Relaxed structures from a DFT study of Si2H6 adsorbed on Si-terminated tetragonal MoSi2(112) precovered with 7.3 O per nm²

They can include metastable forms and reference structures, such as a clean host or a free molecule. Learned potentials proposed many of the starting structures, and made any amorphous part.

A slab (H6Mo24O9Si62), relaxed in rev-vdW-DF2 with the first 48 atoms held:
101
Lattice="12.8556 0 0 -3.222 9.6417 0 0 0 27.5" pbc="T T F"
Si 3.178 3.18 6
Si 9.606 3.18 6
Si -0.039 6.394 6
Si 6.389 6.394 6
Si 3.172 9.608 6
Si 9.6 9.608 6
Si 5.609 2.397 6.673
Si 12.036 2.397 6.673
Si 2.392 5.611 6.673
Si 8.82 5.611 6.673
Si -0.825 8.825 6.673
Si 5.603 8.825 6.673
Mo 1.581 1.583 7.321
Mo 8.009 1.583 7.321
Mo 4.793 4.797 7.321
Mo 11.22 4.797 7.321
Mo 1.576 8.011 7.321
Mo 8.004 8.011 7.321
Si 3.982 0.769 7.968
Si 10.41 0.769 7.968
Si 0.765 3.983 7.968
Si 7.193 3.983 7.968
Si 3.977 7.197 7.968
Si 10.404 7.197 7.968
Si 3.196 3.199 8.641
Si 9.624 3.199 8.641
Si -0.02 6.413 8.641
Si 6.407 6.413 8.641
Si 3.191 9.627 8.641
Si 9.619 9.627 8.641
Mo 5.597 2.385 9.289
Mo 12.024 2.385 9.289
Mo 2.38 5.599 9.289
Mo 8.808 5.599 9.289
Mo -0.836 8.813 9.289
Mo 5.591 8.813 9.289
Si 1.57 1.571 9.937
Si 7.997 1.571 9.937
Si 4.781 4.785 9.937
Si 11.209 4.785 9.937
Si 1.564 7.999 9.937
Si 7.992 7.999 9.937
Si 4 0.787 10.609
Si 10.428 0.787 10.609
Si 0.784 4.001 10.609
Si 7.212 4.001 10.609
Si 3.995 7.215 10.609
Si 10.423 7.215 10.609
Mo 9.615 3.188 11.227
Mo 3.189 9.608 11.189
Mo 9.584 9.624 11.209
Mo 3.187 3.193 11.283
Mo 0.006 6.396 11.269
Mo 6.39 6.425 11.324
Si 2.391 5.615 11.833
Si 5.652 2.324 11.9
Si 11.984 2.347 11.943
Si 5.56 8.843 11.893
Si 8.82 5.594 12.044
Si -0.859 8.863 11.978
Si 1.626 1.574 12.54
Si 8.066 1.645 12.547
Si 11.217 4.84 12.544
Si 1.67 8.082 12.559
Si 8.041 8.095 12.625
Si 4.82 4.8 12.669
Mo 4.043 0.786 13.129
Mo 7.165 3.967 13.149
Mo -2.398 7.281 13.118
Mo 0.779 3.947 13.202
Mo 3.994 7.192 13.209
Mo 10.37 0.83 13.253
Si 0.035 6.186 13.742
Si 3.149 3.01 13.9
Si 6.537 6.395 13.956
Si 2.739 5.303 14.293
Si 5.694 2.463 14.434
Si 5.468 8.887 14.371
Si -0.764 2.455 14.486
Si 9.091 3.815 14.643
O -0.635 7.337 14.747
O 10.374 2.688 14.802
O 12.074 0.777 14.873
Si 8.872 6.605 14.93
O 3.794 8.775 14.869
Si 5.539 0.023 15.046
Si -0.176 9.014 14.996
Si 9.819 8.982 14.993
O 6.077 1.463 15.742
O 9.339 5.119 15.653
O -1.611 9.476 15.729
O 8.972 7.919 16.004
O 1.188 8.876 16.013
H 2.531 5.359 16.26
H -0.797 5.6 16.909
H 2.65 3.067 16.993
H -0.796 3.175 17.194
Si 2.123 4.403 17.404
Si -0.215 4.466 17.678
H 2.878 4.907 18.59
H -0.516 4.613 19.132

A slab (H6Mo24O9Si62), relaxed in rev-vdW-DF2 with the first 48 atoms held:
101
Lattice="12.8556 0 0 -3.222 9.6417 0 0 0 27.5" pbc="T T F"
Si 3.178 3.18 6
Si 9.606 3.18 6
Si -0.039 6.394 6
Si 6.389 6.394 6
Si 3.172 9.608 6
Si 9.6 9.608 6
Si 5.609 2.397 6.673
Si 12.036 2.397 6.673
Si 2.392 5.611 6.673
Si 8.82 5.611 6.673
Si -0.825 8.825 6.673
Si 5.603 8.825 6.673
Mo 1.581 1.583 7.321
Mo 8.009 1.583 7.321
Mo 4.793 4.797 7.321
Mo 11.22 4.797 7.321
Mo 1.576 8.011 7.321
Mo 8.004 8.011 7.321
Si 3.982 0.769 7.968
Si 10.41 0.769 7.968
Si 0.765 3.983 7.968
Si 7.193 3.983 7.968
Si 3.977 7.197 7.968
Si 10.404 7.197 7.968
Si 3.196 3.199 8.641
Si 9.624 3.199 8.641
Si -0.02 6.413 8.641
Si 6.407 6.413 8.641
Si 3.191 9.627 8.641
Si 9.619 9.627 8.641
Mo 5.597 2.385 9.289
Mo 12.024 2.385 9.289
Mo 2.38 5.599 9.289
Mo 8.808 5.599 9.289
Mo -0.836 8.813 9.289
Mo 5.591 8.813 9.289
Si 1.57 1.571 9.937
Si 7.997 1.571 9.937
Si 4.781 4.785 9.937
Si 11.209 4.785 9.937
Si 1.564 7.999 9.937
Si 7.992 7.999 9.937
Si 4 0.787 10.609
Si 10.428 0.787 10.609
Si 0.784 4.001 10.609
Si 7.212 4.001 10.609
Si 3.995 7.215 10.609
Si 10.423 7.215 10.609
Mo -0.022 6.384 11.2
Mo 3.18 9.617 11.235
Mo 3.2 3.203 11.307
Mo 9.623 3.187 11.294
Mo 6.378 6.426 11.278
Mo 9.618 9.632 11.297
Si 5.639 2.38 11.942
Si 12.057 2.354 11.898
Si 2.357 5.614 11.875
Si 5.542 8.812 11.916
Si 8.794 5.624 11.957
Si -0.802 8.761 12.036
Si 1.636 8.053 12.5
Si 1.64 1.599 12.592
Si 8.028 1.639 12.6
Si -1.56 4.854 12.578
Si 4.792 4.862 12.61
Si 8.038 8.045 12.556
Mo 4.041 0.767 13.144
Mo 7.204 4.044 13.149
Mo 10.425 7.192 13.088
Mo 10.364 0.763 13.173
Mo 0.823 3.949 13.167
Mo 3.95 7.24 13.227
Si 9.811 3.094 13.835
Si 3.151 3.134 13.943
Si 2.209 5.726 14.318
Si 6.879 6.168 14.295
Si -2.98 9.269 14.264
Si -0.801 2.496 14.395
Si 5.491 2.846 14.485
Si 5.631 8.935 14.49
Si 5.871 0.365 14.613
O 11.923 0.781 14.76
O 8.978 4.177 14.815
O 5.629 7.216 14.772
Si -0.423 8.902 14.76
O 3.92 8.938 14.822
O 0.581 5.665 14.907
Si 9.525 5.846 14.974
Si -0.874 6.584 14.961
O 1.425 0.067 15.359
O 8.031 6.441 15.493
O 6.108 1.67 15.61
O 10.857 5.872 16.036
H 6.147 9.134 16.499
H 5.449 5.391 17.034
H 3.498 6.851 17.104
Si 4.793 6.513 17.77
Si 6.154 8.425 17.859
H 7.582 8.138 18.167
H 5.608 9.43 18.819
H 4.504 6.071 19.167

A slab (Mo24O9Si60), relaxed in rev-vdW-DF2 with the first 48 atoms held:
93
Lattice="12.8556 0 0 -3.222 9.6417 0 0 0 27.5" pbc="T T F"
Si 3.178 3.18 6
Si 9.606 3.18 6
Si -0.039 6.394 6
Si 6.389 6.394 6
Si 3.172 9.608 6
Si 9.6 9.608 6
Si 5.609 2.397 6.673
Si 12.036 2.397 6.673
Si 2.392 5.611 6.673
Si 8.82 5.611 6.673
Si -0.825 8.825 6.673
Si 5.603 8.825 6.673
Mo 1.581 1.583 7.321
Mo 8.009 1.583 7.321
Mo 4.793 4.797 7.321
Mo 11.22 4.797 7.321
Mo 1.576 8.011 7.321
Mo 8.004 8.011 7.321
Si 3.982 0.769 7.968
Si 10.41 0.769 7.968
Si 0.765 3.983 7.968
Si 7.193 3.983 7.968
Si 3.977 7.197 7.968
Si 10.404 7.197 7.968
Si 3.196 3.199 8.641
Si 9.624 3.199 8.641
Si -0.02 6.413 8.641
Si 6.407 6.413 8.641
Si 3.191 9.627 8.641
Si 9.619 9.627 8.641
Mo 5.597 2.385 9.289
Mo 12.024 2.385 9.289
Mo 2.38 5.599 9.289
Mo 8.808 5.599 9.289
Mo -0.836 8.813 9.289
Mo 5.591 8.813 9.289
Si 1.57 1.571 9.937
Si 7.997 1.571 9.937
Si 4.781 4.785 9.937
Si 11.209 4.785 9.937
Si 1.564 7.999 9.937
Si 7.992 7.999 9.937
Si 4 0.787 10.609
Si 10.428 0.787 10.609
Si 0.784 4.001 10.609
Si 7.212 4.001 10.609
Si 3.995 7.215 10.609
Si 10.423 7.215 10.609
Mo 9.615 3.188 11.226
Mo 3.189 9.607 11.188
Mo 9.583 9.624 11.209
Mo 3.186 3.194 11.283
Mo 0.007 6.395 11.27
Mo 6.387 6.424 11.325
Si 2.39 5.621 11.835
Si 5.653 2.325 11.9
Si 11.984 2.348 11.942
Si 5.56 8.843 11.893
Si 8.819 5.595 12.042
Si -0.858 8.861 11.978
Si 1.625 1.573 12.539
Si 8.066 1.646 12.547
Si 11.214 4.839 12.54
Si 1.67 8.082 12.56
Si 8.04 8.095 12.626
Si 4.819 4.794 12.674
Mo 4.044 0.785 13.125
Mo 7.168 3.968 13.148
Mo -2.399 7.281 13.117
Mo 0.781 3.946 13.209
Mo 3.995 7.199 13.213
Mo 10.37 0.831 13.251
Si 0.014 6.179 13.747
Si 3.15 2.994 13.911
Si 6.539 6.398 13.953
Si 2.745 5.301 14.263
Si 5.696 2.47 14.434
Si 5.475 8.89 14.377
Si -0.77 2.453 14.488
Si 9.087 3.812 14.654
O 10.372 2.687 14.807
O -0.637 7.338 14.751
O 12.069 0.774 14.867
Si 8.876 6.605 14.932
O 3.797 8.784 14.858
Si 5.54 0.029 15.046
Si -0.176 9.014 14.997
Si 9.816 8.982 14.992
O 6.082 1.468 15.736
O 9.34 5.121 15.651
O -1.614 9.481 15.715
O 8.968 7.92 16
O 1.187 8.889 16.009
